Relaxed structures from a DFT study of gaseous Ru(Me-amd); name: (N,N'-dimethylacetamidinato)ruthenium

They can include metastable forms and fragments. An ion may have rearranged or come apart. Learned potentials proposed many of the starting structures.

The neutral form of Ru(Me-amd) (4 C, 9 H, 2 N and 1 Ru atoms, quartet), relaxed in ωB97X-D3(BJ):
16
pbc="F F F"
Ru 0.832 -2.626 0.101
C -0.565 -0.438 2.361
N -0.029 -0.932 1.112
C 0.055 -0.183 0.018
C -0.388 1.256 -0.069
N 0.576 -0.822 -1.028
C 0.746 -0.173 -2.307
H 0.015 0.409 2.772
H -1.621 -0.118 2.278
H -0.53 -1.246 3.105
H 0.461 1.891 -0.366
H -1.161 1.364 -0.846
H -0.79 1.628 0.881
H 1.186 -0.887 -3.016
H -0.212 0.174 -2.741
H 1.424 0.701 -2.256

The cation of Ru(Me-amd) (4 C, 9 H, 2 N and 1 Ru atoms, charge +1, triplet), relaxed in ωB97X-D3(BJ):
16
pbc="F F F"
Ru 0.723 -2.349 0.093
C -0.542 -0.544 2.389
N -0.051 -0.837 1.054
C -0.001 -0.015 0.007
C -0.431 1.41 -0.068
N 0.526 -0.737 -0.983
C 0.793 -0.288 -2.336
H 0.039 0.267 2.855
H -1.607 -0.263 2.365
H -0.439 -1.441 3.012
H 0.434 2.049 -0.306
H -1.172 1.537 -0.872
H -0.87 1.746 0.879
H 1.227 -1.114 -2.914
H -0.137 0.03 -2.835
H 1.508 0.55 -2.339

The anion of Ru(Me-amd) (4 C, 9 H, 2 N and 1 Ru atoms, charge -1, quintet), relaxed in ωB97X-D3(BJ):
16
pbc="F F F"
Ru 0.849 -2.768 0.092
C -0.562 -0.429 2.346
N -0.008 -0.93 1.117
C 0.073 -0.193 0.021
C -0.396 1.248 -0.068
N 0.601 -0.812 -1.025
C 0.745 -0.147 -2.291
H -0.006 0.437 2.766
H -1.628 -0.125 2.265
H -0.519 -1.23 3.101
H 0.439 1.899 -0.376
H -1.179 1.343 -0.837
H -0.795 1.621 0.884
H 1.201 -0.847 -3.01
H -0.22 0.185 -2.734
H 1.404 0.749 -2.252
